Relaxed surfaces of InGaS3 (P61)

Miller indices refer to the conventional cell with roughly a = 6.7 Å, c = 17.9 Å. A slab's termination, or an adsorbate's site, needn't be the most stable one. Unless it was free, the lattice is the bulk crystal's, which may come from another functional.

A (11-20) slab (24 Ga, 24 In and 72 S atoms), relaxed in r2SCAN+rVV10:
120
Lattice="11.6247 0 0 0 17.9197 0 0 0 25.9185" pbc="T T F"
S 0.031 3.877 6.726
S 4.083 14.083 6.658
S 7.808 8.821 6.921
S 4.071 2.895 7.181
S 0.166 8.612 7.178
S 3.85 9.416 7.243
S 7.912 15.64 7.174
S 7.735 2.518 7.324
S 0.066 14.916 7.398
In 4.083 11.819 7.509
In 11.602 6.103 7.686
Ga 7.765 6.851 7.797
Ga 3.853 0.824 7.897
In 7.596 0.178 7.955
Ga 0.054 12.839 7.972
S 5.811 5.827 8.133
S 1.703 0.487 8.18
S 9.702 11.856 8.228
In 5.86 14.61 8.221
In 1.721 3.249 8.349
Ga 6.031 3.499 8.327
In 9.7 9.231 8.42
Ga 1.947 9.461 8.375
Ga 9.819 15.536 8.485
S 2.284 5.829 8.681
S 6.327 12.078 8.71
S 5.325 17.408 8.717
S 10.024 17.843 8.658
S 1.782 11.768 8.777
S 9.484 6.251 9.003
S 2.13 15.378 10.43
S 9.93 2.893 10.533
S 6.036 8.691 10.514
S 5.585 3.365 10.561
S 1.762 8.865 10.612
S 9.475 14.728 10.589
In 1.881 0.14 10.693
In 5.769 6.011 10.743
Ga 9.855 0.599 10.829
S 1.971 2.79 10.842
Ga 2.001 6.582 10.755
In 9.687 12.077 10.771
S 5.855 14.8 10.815
S 9.788 9.41 10.902
Ga 5.85 12.506 10.866
S 7.71 0.402 11.536
S 11.62 5.903 11.618
S 3.89 11.69 11.636
In 7.737 3.084 11.802
Ga 0.089 3.606 11.774
Ga 7.706 9.518 11.788
In 0.047 15.029 11.765
Ga 3.923 15.501 11.821
In 3.959 9.067 11.876
S 0.267 12.35 11.921
S 4.099 17.81 11.949
S 7.935 5.719 12.005
S 11.491 17.697 12.116
S 3.76 6.386 12.16
S 7.595 11.822 12.168
S 4.03 2.862 13.751
S 0.133 8.737 13.802
S 7.864 15.345 13.759
S 3.69 14.679 13.913
In 7.666 0.107 14.043
S 11.357 3.39 13.997
S 7.526 8.85 13.97
Ga 3.919 0.558 14.131
Ga 7.702 6.541 14.098
In 3.888 12.044 14.117
Ga 11.535 12.565 14.144
In 11.577 6.069 14.153
S 7.735 2.73 14.282
S 0.005 14.863 14.301
S 3.915 9.362 14.383
S 1.836 0.45 15.016
In 1.938 3.117 15.147
Ga 5.775 3.546 15.052
S 5.77 5.84 15.103
Ga 1.77 9.559 15.089
S 9.654 11.75 15.077
In 9.744 9.1 15.225
In 5.856 14.971 15.176
Ga 9.623 15.542 15.163
S 2.149 5.768 15.33
S 9.863 17.825 15.307
S 1.695 11.853 15.386
S 6.04 12.325 15.357
S 5.589 17.65 15.405
S 9.495 6.418 15.488
S 2.141 15.211 16.916
S 9.842 2.808 17.142
S 5.298 3.118 17.209
S 6.299 8.448 17.202
S 9.341 14.789 17.238
S 1.601 8.883 17.261
Ga 1.806 6.577 17.433
In 1.925 0.272 17.499
Ga 9.678 0.501 17.544
In 9.903 12.209 17.569
Ga 5.594 12.458 17.591
S 1.923 2.896 17.69
In 5.765 5.65 17.698
S 9.921 9.447 17.738
S 5.814 14.787 17.785
Ga 11.57 3.879 17.947
In 4.029 9.138 17.963
Ga 7.771 9.784 18.021
Ga 3.859 15.811 18.122
In 0.023 15.063 18.232
In 7.542 2.859 18.409
S 11.559 5.956 18.521
S 3.89 11.477 18.594
S 7.775 0.456 18.676
S 3.713 6.681 18.744
S 7.554 11.854 18.737
S 11.459 17.572 18.74
S 3.816 17.781 18.998
S 11.594 12.837 19.193
S 7.542 5.123 19.261

A (10-11) slab (12 Ga, 12 In and 36 S atoms), relaxed in r2SCAN+rVV10 with the first 25 atoms held:
60
Lattice="6.7115 0 0 3.3558 18.8388 0 0 0 25.2521" pbc="T T F"
Ga 5.519 7.313 11.046
S 4.419 0.164 11.075
Ga 2.337 1.02 11.088
S 4.386 12.83 11.167
Ga 8.923 13.539 11.21
S 7.745 7.021 11.311
S 2.326 3.283 11.56
Ga 4.5 3.883 11.94
S 5.308 9.458 11.883
In 7.843 9.649 11.919
S 9.145 15.69 12.029
S 4.278 6.105 12.54
S 7.665 12.244 12.553
S 0.928 0.291 12.699
S 5.678 15.71 13.562
In 1.079 2.786 13.72
S 5.317 3.048 13.877
Ga 7.904 15.791 13.948
S 2.428 9.283 14.017
S 1.34 5.337 14.488
S 8.115 18.019 14.529
In 5.58 18.195 14.612
In 5.567 5.615 14.677
In 2.276 11.902 14.655
S 4.75 12.207 14.682
S 4.412 2.471 7.106
S 1.855 5.502 7.79
S 8.856 17.562 7.984
S 5.47 11.167 8.235
In 4.049 4.577 8.318
Ga 4.167 17.649 8.794
S 4.791 7.097 8.932
S 1.323 0.945 9.003
In 5.4 1.406 9.028
S 8.174 14.062 9.129
In 2.299 7.414 9.215
In 5.829 13.329 9.204
S 5.379 16.006 9.526
S 2.249 9.971 9.667
S 5.737 3.726 10.117
In 7.792 16.577 10.057
Ga 4.387 10.687 10.152
S 5.653 8.263 14.906
S 8.752 14.469 15.513
In 4.577 14.618 15.614
S 2.305 1.831 15.675
Ga 7.613 9.003 15.696
Ga 9.348 18.408 16.35
Ga 2.092 5.531 16.632
S 7.694 11.078 16.635
S 4.473 17.258 16.641
S 4.397 5.561 16.885
Ga 5.461 11.783 16.877
In 4.24 8.202 16.963
Ga 0.748 2.414 17.186
S 1.757 7.692 17.365
S 5.569 1.34 17.546
S 5.469 13.86 17.721
S 1.033 4.292 18.196
S 4.534 10.222 18.205

A (10-10) slab (12 Ga, 12 In and 36 S atoms), relaxed in r2SCAN+rVV10:
60
Lattice="6.7115 0 0 0 17.9197 0 0 0 26.5039" pbc="T T F"
S 5.329 5.531 7.2
S 5.501 0.732 7.314
S 1.517 2.847 7.543
Ga 0.886 0.79 8.007
In 5.678 3.34 7.983
S 4.521 8.837 8.834
Ga 4.546 6.631 9.035
S 2.29 5.857 9.118
S 2.006 12.478 9.196
S 2.024 17.306 9.179
S 4.922 15.449 9.39
In 4.414 0.135 9.581
Ga 2.408 3.661 9.567
In 2.597 14.713 9.746
S 4.39 2.702 10.018
S 5.528 11.777 10.979
S 1.208 8.755 11.121
In 5.381 9.012 11.086
S 0.924 3.284 11.189
S 5.26 6.223 11.182
Ga 0.932 12.511 11.168
In 1.007 6.156 11.269
Ga 5.761 15.57 11.532
S 5.859 17.865 11.645
S 1.153 14.792 11.807
Ga 2.112 9.536 13.008
S 2.383 0.326 13.134
S 1.936 11.816 13.118
S 4.404 14.732 13.114
In 4.482 12.001 13.202
In 2.23 3.041 13.302
S 4.776 2.856 13.386
S 2.308 5.772 13.39
S 4.329 9.286 13.37
Ga 4.599 0.577 13.496
S 5.558 5.832 14.697
S 0.853 8.906 14.859
Ga 0.951 6.61 14.972
In 5.704 15.116 15.235
Ga 5.78 3.551 15.336
S 5.787 12.244 15.315
S 1.452 15.183 15.322
In 1.331 0.053 15.418
S 5.503 17.715 15.383
S 1.184 2.817 15.525
S 2.321 11.662 16.486
In 4.114 5.753 16.758
In 2.298 9.094 16.923
Ga 4.303 12.621 16.937
S 1.789 6.489 17.114
S 4.706 3.519 17.308
S 4.687 8.346 17.325
S 4.422 14.817 17.386
Ga 2.165 15.591 17.469
S 2.19 17.797 17.67
Ga 5.826 9.75 18.497
In 1.033 12.3 18.521
S 5.195 11.806 18.961
S 1.211 9.692 19.19
S 1.382 14.491 19.304

A (0001) slab (6 Ga, 6 In and 18 S atoms), relaxed in r2SCAN+rVV10 with the first 10 atoms held:
30
Lattice="6.7115 0 0 -3.3558 5.8124 0 0 0 30.0908" pbc="T T F"
S 1.34 2.001 13.143
S 4.278 4.091 13.273
In 5.567 1.907 13.466
S 1.034 5.543 13.765
Ga 2.163 0.073 13.961
S -1.063 2.161 16.13
S -1.404 5.75 16.26
In 1.132 5.775 16.453
S 2.428 3.666 16.751
Ga 1.019 1.91 16.948
S 1.426 5.771 6.999
S 4.57 3.646 7.286
S 1.182 2.023 7.687
In -0.863 5.661 7.748
Ga 2.453 3.988 7.862
In 1.057 1.964 10.237
S 2.284 4.174 10.277
S -0.91 5.682 10.387
S 5.333 1.877 10.812
Ga -2.266 3.963 10.893
S 1.219 1.575 19.27
In 2.466 3.797 19.35
S 4.462 0.181 19.475
S -1.719 3.971 19.523
Ga -0.864 1.926 20
Ga 4.433 0.022 21.941
S 2.224 3.86 22.078
In -2.035 4.157 22.058
S -0.921 1.848 22.325
S 2.518 0.175 23.018

A (11-22) slab (24 Ga, 24 In and 72 S atoms), relaxed in r2SCAN+rVV10 with the first 56 atoms held:
120
Lattice="11.6247 0 0 0 19.1353 0 0 0 28.3155" pbc="T T F"
In 5.85 12.117 11.422
In 7.757 15.315 11.398
Ga 3.976 15.755 11.632
S 3.666 2.757 11.718
Ga 9.715 12.54 11.701
S 9.748 5.916 11.797
S 4.091 17.986 12.23
S 1.876 15.285 12.328
In 3.868 5.327 12.519
In 9.718 8.521 12.506
S 5.652 14.548 12.523
S 9.965 14.697 12.497
S 11.355 18.407 12.507
Ga 7.649 5.813 12.631
S 7.813 17.718 12.576
Ga 5.74 8.968 12.725
S 3.812 7.913 13.209
S 9.464 11.044 13.364
In 11.587 1.755 13.542
S 2.146 11.674 13.455
In 1.907 17.715 13.505
Ga 7.722 2.258 13.609
S 7.534 7.888 13.645
Ga 5.885 18.195 13.633
S 0.27 8.388 13.714
S 5.874 11.046 13.729
S 5.75 1.286 14.242
S 0.16 4.312 14.309
S 7.472 4.407 14.426
S 2.161 1.045 14.516
In 1.945 14.138 14.54
In 0.038 10.94 14.565
Ga 3.903 11.363 14.844
Ga 9.788 14.578 14.775
S 9.479 1.58 14.86
S 3.936 4.739 14.94
S 9.903 16.809 15.373
S 7.689 14.108 15.471
In 3.905 7.344 15.649
S 4.153 13.52 15.64
S 5.543 17.23 15.649
In 9.68 4.15 15.661
S 11.465 13.371 15.666
S 2.001 16.541 15.718
Ga 1.837 4.636 15.774
Ga 11.552 7.791 15.867
S 9.624 6.736 16.352
S 3.652 9.867 16.506
S 7.958 10.497 16.598
In 7.72 16.538 16.648
In 5.775 0.578 16.684
Ga 1.91 1.081 16.752
S 1.722 6.711 16.788
Ga 0.073 17.018 16.776
S 6.082 7.211 16.856
S 0.062 9.869 16.871
S 1.987 14.431 7.266
S 11.408 11.054 7.401
S 0.211 6.195 7.796
S 4.039 7.03 8.008
S 2.801 3.488 8.233
In 0.058 13.195 8.399
Ga 2.298 5.68 8.459
Ga 3.522 13.886 8.814
In 1.724 16.575 8.755
S 5.852 0.953 8.991
Ga 9.518 17.004 9.018
S 9.808 0.018 9.148
S 1.837 18.916 9.082
S 7.44 16.429 9.165
S 11.117 15.541 9.333
S 4.159 15.942 9.358
Ga 11.514 10.295 9.528
In 3.687 8.658 9.69
S 3.924 12.021 9.732
In 11.225 6.928 9.972
S 9.684 9.033 10.037
Ga 2.037 3.363 10.307
S 7.974 12.832 10.282
In 5.739 2.937 10.415
In 7.514 0.015 10.48
Ga 0.134 0.223 10.471
S 1.412 8.946 10.535
S 5.876 9.486 10.534
S 0.153 12.275 10.727
S 1.827 5.604 10.942
S 0.043 2.431 11.021
S 5.969 5.468 11.088
S 8.047 2.345 11.416
S 6.071 3.196 17.01
S 11.543 0.128 17.104
S 1.685 3.202 17.536
In 7.706 12.966 17.694
S 7.807 18.931 17.847
In 5.82 9.788 17.865
Ga 9.727 10.316 18.034
Ga 3.872 13.462 18.017
S 3.69 0.504 18.082
S 9.632 3.432 18.171
In 0.201 13.757 18.375
In 8.638 7.143 18.565
S 2.05 12.282 18.552
In 9.932 1.022 18.731
In 4.175 3.049 18.664
Ga 7.404 3.501 18.815
S 5.636 12.248 18.819
S 3.766 15.577 18.775
S 11.405 16.08 18.754
S 7.702 15.421 18.855
Ga 5.352 6.633 19.049
S 9.791 12.42 18.993
Ga 5.704 16.191 19.517
S 3.685 5.259 19.553
S 7.341 5.547 19.84
S 9.597 8.928 19.761
S 5.446 8.652 19.979
Ga 7.253 0.106 20.213
S 6.307 2.213 20.332
S 9.392 0.252 20.914
S 5.698 17.838 20.951
